Relaxed structures: P-3m1 Ti2O(0001) on P-31m Ta2N(10-10)

10 cells of Ti2O(0001) on 3 of Ta2N(10-10), with [1-100] along [1-210]; the film is strained by +3.4% and +0.2% in the plane and −1.2% along its normal. The learned potential PET-MAD placed the film on the substrate, for up to three pairs of terminations. DFT then relaxed up to 6 Å on each side of the interface, with the rest of the substrate held and the rest of the film rigid, and the same atoms of each slab alone.

The interface (27 N, 30 O, 54 Ta and 60 Ti atoms), relaxed in r2SCAN+rVV10:
171
Lattice="0 5.2791 0 -14.7696 0 0 0 0 40.32" pbc="T T F"
N -12.31 2.641 6.735
N -7.387 2.641 6.735
N -2.464 2.641 6.735
Ta -11.28 0.927 6.889
Ta -6.357 0.927 6.889
Ta -1.434 0.927 6.889
Ta -13.346 4.347 6.881
Ta -8.423 4.347 6.881
Ta -3.5 4.347 6.881
N -9.847 0.001 8.194
N -4.923 0.001 8.194
N 0 0.001 8.194
Ta -13.561 1.736 8.264
Ta -8.638 1.736 8.264
Ta -3.715 1.736 8.264
Ta -11.055 3.539 8.261
Ta -6.132 3.539 8.261
Ta -1.209 3.539 8.261
Ta -11.064 0.862 9.794
Ta -6.141 0.862 9.794
Ta -1.218 0.862 9.794
N -12.307 2.643 9.787
N -7.384 2.643 9.787
N -2.461 2.643 9.787
Ta -13.561 4.417 9.793
Ta -8.638 4.417 9.793
Ta -3.715 4.417 9.793
Ta -13.549 1.767 11.321
Ta -8.626 1.767 11.321
Ta -3.703 1.767 11.321
Ta -11.067 3.51 11.319
Ta -6.143 3.51 11.319
Ta -1.22 3.51 11.319
N -12.308 5.278 11.317
N -7.385 5.278 11.317
N -2.461 5.278 11.317
Ta -11.059 0.88 12.842
Ta -6.136 0.88 12.842
Ta -1.213 0.88 12.842
N -9.846 2.64 12.842
N -4.923 2.64 12.842
N 0 2.64 12.842
Ta -13.557 4.399 12.842
Ta -8.634 4.399 12.842
Ta -3.71 4.399 12.842
N -12.312 0.001 14.368
N -2.464 0.001 14.361
Ta -13.554 1.766 14.374
Ta -8.626 1.757 14.363
Ta -3.713 1.76 14.359
Ta -11.062 3.516 14.373
Ta -6.142 3.517 14.367
Ta -1.218 3.519 14.355
N -7.387 5.274 14.371
Ta -11.054 0.883 15.874
Ta -6.145 0.874 15.898
Ta -1.203 0.871 15.87
N -12.312 2.632 15.914
N -7.38 2.646 15.902
N -2.477 2.632 15.879
Ta -13.537 4.404 15.906
Ta -8.654 4.389 15.883
Ta -3.728 4.416 15.871
N -9.85 0.005 17.398
N -4.971 0.027 17.428
Ta -8.613 1.764 17.436
Ta -3.752 1.813 17.421
Ta -6.134 3.518 17.441
Ta -1.198 3.501 17.383
N -14.728 5.231 17.435
Ta -13.579 1.73 17.458
Ta -11.048 3.467 17.467
Ta -1.362 0.859 18.75
Ta -3.562 4.473 18.745
Ta -11.233 0.799 18.754
Ta -8.509 4.474 18.828
N -7.377 2.658 18.946
N -2.434 2.677 18.913
Ta -6.221 0.854 19.011
N -12.369 2.554 18.992
Ta -13.552 4.264 18.992
Ti -0.969 3.108 20.437
Ti -8.75 2.317 20.555
Ti -6.162 3.301 20.588
Ti -13.502 1.15 20.688
Ti -3.596 2.384 20.665
Ti -11.476 2.964 20.784
Ti -4.342 5.243 21.122
Ti -10.604 0.221 21.161
Ti -1.474 0.322 21.242
Ti -7.814 5.243 21.245
Ti -13.51 3.987 22.756
Ti -6.107 1.197 23.005
Ti -1.758 3.809 23.148
Ti -9.091 1.202 23.248
Ti -0.181 1.248 23.25
Ti -12.048 1.289 23.187
Ti -4.681 3.762 23.224
Ti -3.151 1.172 23.256
Ti -7.593 3.778 23.279
Ti -10.505 3.854 23.251
O -4.687 2.002 24.448
O -13.487 2.14 24.41
O -12.068 4.716 24.384
O -6.12 4.708 24.448
O -0.172 4.699 24.375
O -7.552 1.986 24.457
O -10.574 2.072 24.483
O -1.675 2.091 24.469
O -9.056 4.736 24.51
O -3.178 4.685 24.482
Ti -13.506 0.3 25.676
Ti -10.565 0.308 25.709
Ti -7.587 0.285 25.719
Ti -4.644 0.279 25.707
Ti -1.675 0.3 25.694
Ti -9.079 2.939 25.702
Ti -6.118 2.914 25.708
Ti -3.159 2.934 25.703
Ti -12.043 2.969 25.68
Ti -0.196 2.964 25.672
Ti -12.029 1.232 27.931
Ti -9.075 1.232 27.931
Ti -6.121 1.232 27.931
Ti -3.167 1.232 27.931
Ti -0.213 1.232 27.931
Ti -13.506 3.872 27.931
Ti -10.552 3.872 27.931
Ti -7.598 3.872 27.931
Ti -4.644 3.872 27.931
Ti -1.69 3.872 27.931
O -13.506 2.099 29.204
O -10.552 2.099 29.204
O -7.598 2.099 29.204
O -4.644 2.099 29.204
O -1.691 2.099 29.204
O -12.029 4.739 29.204
O -9.075 4.739 29.204
O -6.121 4.739 29.204
O -3.167 4.739 29.204
O -0.213 4.739 29.204
Ti -13.506 0.338 30.435
Ti -10.552 0.338 30.435
Ti -7.598 0.338 30.435
Ti -4.644 0.338 30.435
Ti -1.69 0.338 30.435
Ti -12.029 2.978 30.435
Ti -9.075 2.978 30.435
Ti -6.121 2.978 30.435
Ti -3.167 2.978 30.435
Ti -0.213 2.978 30.435
Ti -12.03 1.255 32.78
Ti -9.076 1.255 32.78
Ti -6.123 1.255 32.78
Ti -3.169 1.255 32.78
Ti -0.215 1.255 32.78
Ti -13.507 3.895 32.78
Ti -10.553 3.895 32.78
Ti -7.599 3.895 32.78
Ti -4.646 3.895 32.78
Ti -1.692 3.895 32.78
O -13.508 2.159 33.642
O -10.554 2.159 33.642
O -7.6 2.159 33.642
O -4.646 2.159 33.642
O -1.692 2.159 33.642
O -12.031 4.799 33.642
O -9.077 4.799 33.642
O -6.123 4.799 33.642
O -3.169 4.799 33.642
O -0.215 4.799 33.642

The strained slab of P-3m1 Ti2O(0001) alone (30 O and 60 Ti atoms), relaxed in r2SCAN+rVV10:
90
Lattice="0 5.2791 0 -14.7696 0 0 0 0 25.92" pbc="T T F"
Ti -13.547 0.259 6.609
Ti -10.591 0.259 6.609
Ti -7.639 0.259 6.609
Ti -4.682 0.26 6.609
Ti -1.73 0.26 6.609
Ti -12.069 2.9 6.608
Ti -9.115 2.899 6.61
Ti -6.161 2.901 6.608
Ti -3.208 2.898 6.609
Ti -0.251 2.899 6.609
Ti -12.07 1.185 8.793
Ti -9.116 1.185 8.794
Ti -6.162 1.185 8.793
Ti -3.208 1.185 8.795
Ti -0.254 1.185 8.794
Ti -13.547 3.825 8.794
Ti -10.593 3.825 8.794
Ti -7.639 3.825 8.794
Ti -4.685 3.825 8.794
Ti -1.731 3.825 8.794
O -13.546 2.058 10.081
O -10.593 2.059 10.081
O -7.639 2.058 10.081
O -4.685 2.059 10.081
O -1.731 2.059 10.081
O -12.07 4.699 10.081
O -9.116 4.698 10.081
O -6.162 4.699 10.081
O -3.208 4.698 10.081
O -0.254 4.698 10.081
Ti -13.546 0.294 11.353
Ti -10.592 0.294 11.353
Ti -7.638 0.294 11.353
Ti -4.685 0.294 11.353
Ti -1.731 0.294 11.353
Ti -12.069 2.933 11.353
Ti -9.116 2.933 11.353
Ti -6.162 2.933 11.353
Ti -3.208 2.933 11.353
Ti -0.254 2.933 11.353
Ti -12.069 1.227 13.576
Ti -9.115 1.227 13.576
Ti -6.162 1.227 13.576
Ti -3.208 1.227 13.576
Ti -0.254 1.227 13.576
Ti -13.546 3.867 13.576
Ti -10.592 3.867 13.576
Ti -7.638 3.867 13.576
Ti -4.684 3.867 13.576
Ti -1.731 3.867 13.576
O -13.547 2.094 14.849
O -10.593 2.094 14.849
O -7.639 2.094 14.849
O -4.685 2.094 14.849
O -1.731 2.094 14.849
O -12.07 4.734 14.849
O -9.116 4.734 14.849
O -6.162 4.734 14.849
O -3.208 4.734 14.849
O -0.254 4.734 14.849
Ti -13.546 0.333 16.081
Ti -10.592 0.333 16.081
Ti -7.638 0.333 16.081
Ti -4.684 0.333 16.081
Ti -1.73 0.333 16.081
Ti -12.069 2.973 16.081
Ti -9.115 2.973 16.081
Ti -6.161 2.973 16.081
Ti -3.207 2.973 16.081
Ti -0.253 2.973 16.081
Ti -12.071 1.25 18.425
Ti -9.117 1.25 18.425
Ti -6.163 1.25 18.425
Ti -3.209 1.25 18.425
Ti -0.255 1.25 18.425
Ti -13.548 3.89 18.425
Ti -10.594 3.89 18.425
Ti -7.64 3.89 18.425
Ti -4.686 3.89 18.425
Ti -1.732 3.89 18.425
O -13.548 2.154 19.288
O -10.594 2.154 19.288
O -7.64 2.154 19.288
O -4.686 2.154 19.288
O -1.732 2.154 19.288
O -12.071 4.794 19.288
O -9.117 4.794 19.288
O -6.163 4.794 19.288
O -3.209 4.794 19.288
O -0.256 4.794 19.288
